Relaxed surfaces of KIO3 (R3c)

Miller indices refer to the conventional cell with roughly a = 6.2 Å, c = 15.8 Å. A slab's termination, or an adsorbate's site, needn't be the most stable one. Unless it was free, the lattice is the bulk crystal's, which may come from another functional.

A (11-20) slab (8 I, 8 K and 24 O atoms), relaxed in r2SCAN with the first 16 atoms held:
40
Lattice="6.3245 0 0 0.0567 8.924 0 0 0 28.089" pbc="T T F"
O 0.232 6.512 12.089
I 0.405 0.284 12.47
K 3.584 2.517 12.47
I 0.433 4.746 12.47
K 3.613 6.979 12.47
O 0.204 2.05 12.852
O 1.796 8.788 13.631
O 1.388 4.867 14.013
O 4.55 4.867 14.076
O 4.958 8.788 14.458
O 3.366 2.05 15.237
I 3.567 0.284 15.619
K 0.422 2.517 15.619
I 3.596 4.746 15.619
K 0.45 6.979 15.619
O 3.395 6.512 16.001
O 5.407 4.874 8.236
O 5.312 0.325 8.396
O 3.289 2.148 9.076
I 3.751 0.405 9.287
I 3.932 4.804 9.263
K 0.478 2.551 9.429
K 0.448 7.072 9.419
O 3.667 6.566 9.64
O 4.733 4.242 10.78
O 1.333 0.374 10.907
O 4.395 0.382 10.978
O 1.72 4.366 11.241
O 4.883 4.366 16.848
O 1.233 0.382 17.111
O 4.496 0.374 17.182
O 1.571 4.242 17.309
O 0.505 6.566 18.449
K 3.64 2.551 18.66
K 3.61 7.072 18.67
I 0.589 0.405 18.802
I 0.769 4.804 18.826
O 0.127 2.148 19.013
O 2.15 0.325 19.693
O 2.245 4.874 19.853

A (11-20) slab (8 I, 8 K and 24 O atoms), relaxed in r2SCAN with the first 16 atoms held:
40
Lattice="6.3245 0 0 0.0567 8.924 0 0 0 27.7702" pbc="T T F"
O 3.366 2.05 12.152
I 3.567 0.284 12.534
K 0.422 2.517 12.534
I 3.596 4.746 12.534
K 0.45 6.979 12.534
O 3.395 6.512 12.916
O 4.93 4.326 13.694
O 1.359 0.405 14.139
O 4.521 0.405 14.076
O 1.768 4.326 14.521
O 0.232 6.512 15.3
I 0.405 0.284 15.682
K 3.584 2.517 15.682
I 0.433 4.746 15.682
K 3.613 6.979 15.682
O 0.204 2.05 16.064
O 2.153 0.333 8.112
O 5.542 0.175 8.475
O 2.437 4.739 8.496
O 0.403 6.636 8.996
I 0.798 0.429 9.25
I 0.831 4.904 9.287
K 3.923 7.062 9.299
K 3.876 2.512 9.417
O 0.679 2.147 9.747
O 1.501 8.596 10.738
O 4.557 4.838 10.994
O 1.32 4.89 11.029
O 4.929 8.838 11.336
O 1.782 8.833 16.862
O 1.414 4.826 17.212
O 4.505 4.869 17.242
O 4.982 8.668 17.598
O 3.638 2.146 18.625
K 0.69 2.581 18.619
K 0.697 6.949 18.624
I 3.953 4.793 18.967
I 3.935 0.339 19.067
O 3.486 6.516 19.296
O 5.557 4.669 19.782

A (0001) slab (6 I, 6 K and 18 O atoms), relaxed in r2SCAN with the first 10 atoms held:
30
Lattice="6.2961 0 0 -3.148 5.4526 0 0 0 29.7961" pbc="T T F"
I 0 3.635 12.956
O -0.382 2.075 13.806
O 1.542 4.085 13.806
O -1.16 4.746 13.806
K 3.148 1.818 14.253
I 0 0 15.543
O 4.754 0.449 16.394
O 1.16 1.111 16.394
O 3.53 3.892 16.394
K 0 3.635 16.841
I 0 0 7.456
O 1.629 0.104 8.215
O 5.391 1.359 8.215
O 2.424 3.99 8.215
K 0 3.635 9.286
I 3.148 1.818 10.126
O 3.67 0.295 10.956
O 1.569 2.127 10.956
O 4.206 3.031 10.956
K 0 0 11.945
I 3.148 1.818 18.331
O 2.669 0.261 19.118
O 4.736 2.181 19.118
O 2.04 3.011 19.118
K 0 0 20.198
I 0 3.635 21.068
O 0.465 2.082 21.869
O -1.577 4.009 21.869
O 1.113 4.814 21.869
K 3.148 1.818 22.286

A (11-26) slab (12 I, 12 K and 36 O atoms), relaxed in r2SCAN with the first 22 atoms held:
60
Lattice="8.9241 0 0 -4.442 9.9595 0 0 0 27.5142" pbc="T T F"
O 4.377 7.43 11.738
O 2.092 2.431 11.778
O 6.554 1.706 12.021
I 0.327 2.136 12.101
I 4.789 2.136 12.101
O 4.916 3.901 12.515
O -0.085 3.661 13
K -1.882 9.111 13.103
K 2.58 9.111 13.103
O 0.454 0.976 13.494
O 4.377 1.46 13.737
O -2.35 6.42 13.777
O 2.112 5.696 14.02
I 0.347 6.125 14.1
I 4.809 6.125 14.1
O 0.474 7.891 14.514
O 4.397 7.65 14.999
K 2.58 3.141 15.102
K 7.042 3.141 15.102
O 4.936 4.965 15.494
O -0.065 5.449 15.736
O 6.574 0.45 15.776
O 6.777 4.523 7.791
O 2.293 3.936 7.97
I 0.499 4.15 8.109
I 5.009 4.312 8.095
O 0.078 2.489 8.652
O 4.942 2.641 8.767
K 2.545 1.347 9.23
K 6.973 0.969 9.284
O 2.213 8.141 9.276
O 0.381 5.09 9.646
O 4.791 5.294 9.594
I 0.476 8.018 9.802
I 4.923 8.008 10.114
O 0.134 9.778 10.08
O -2.213 7.792 10.309
O -4.088 9.815 10.305
K -1.841 5.243 11.356
K 2.61 5.218 11.36
O 0.663 7.434 11.489
O -2.313 9.572 16.226
I 0.364 0.062 16.322
I 4.849 0.13 16.258
O 0.495 1.858 16.542
O 4.382 1.784 16.822
K -1.685 7.046 17.648
O 6.768 3.924 17.769
O 2.3 4.174 17.769
O 0.626 9.231 17.832
O 4.453 9.495 18.003
K 2.706 7.15 18.082
I 0.517 4.209 18.182
I 5 4.173 18.178
O 5.043 5.87 18.8
O 0.415 5.852 18.92
K 2.69 1.604 19.021
K 7.166 1.542 19.117
O 0.487 3.06 19.579
O 4.898 3.119 19.644

A (11-23) slab (8 I, 8 K and 24 O atoms), relaxed in r2SCAN with the first 19 atoms held:
40
Lattice="6.3245 0 0 3.1339 10.4451 0 0 0 27.6091" pbc="T T F"
O 3.366 8.009 11.76
K 6.746 7.464 12.02
O 1.388 2.219 12.141
O 4.55 2.162 12.114
I 6.758 3.665 12.69
O 1.768 4.894 12.806
O 6.528 10.164 12.779
O 4.93 5.642 13.159
K 3.584 10.31 13.364
I 3.596 6.512 14.035
O 6.557 3.256 14.45
K 3.613 2.711 14.709
O 4.55 7.854 14.803
O 7.712 7.912 14.83
I 6.758 9.358 15.38
O 4.958 0.142 15.495
O 3.395 5.412 15.468
O 1.796 0.889 15.849
K 6.775 5.558 16.054
O 1.901 3.994 8.269
I 6.992 5.235 8.69
K 0.55 1.689 9.569
O 4.83 6.987 9.645
O 5.996 4.222 9.803
O 7.927 6.3 9.804
I 3.669 8.321 10.003
O 4.792 9.745 10.063
O 8.125 10.419 10.47
K 3.642 4.727 10.868
I 3.634 0.797 11.352
I 0.533 1.769 16.832
O 4.676 3.357 17.117
O 6.575 8.944 17.125
O 1.588 3.102 17.44
K 3.92 8.434 17.51
I 3.833 4.57 18.197
O 5.019 5.94 18.208
O 0.439 0.659 18.258
K 3.642 1.121 18.616
O 4.021 3.701 19.746
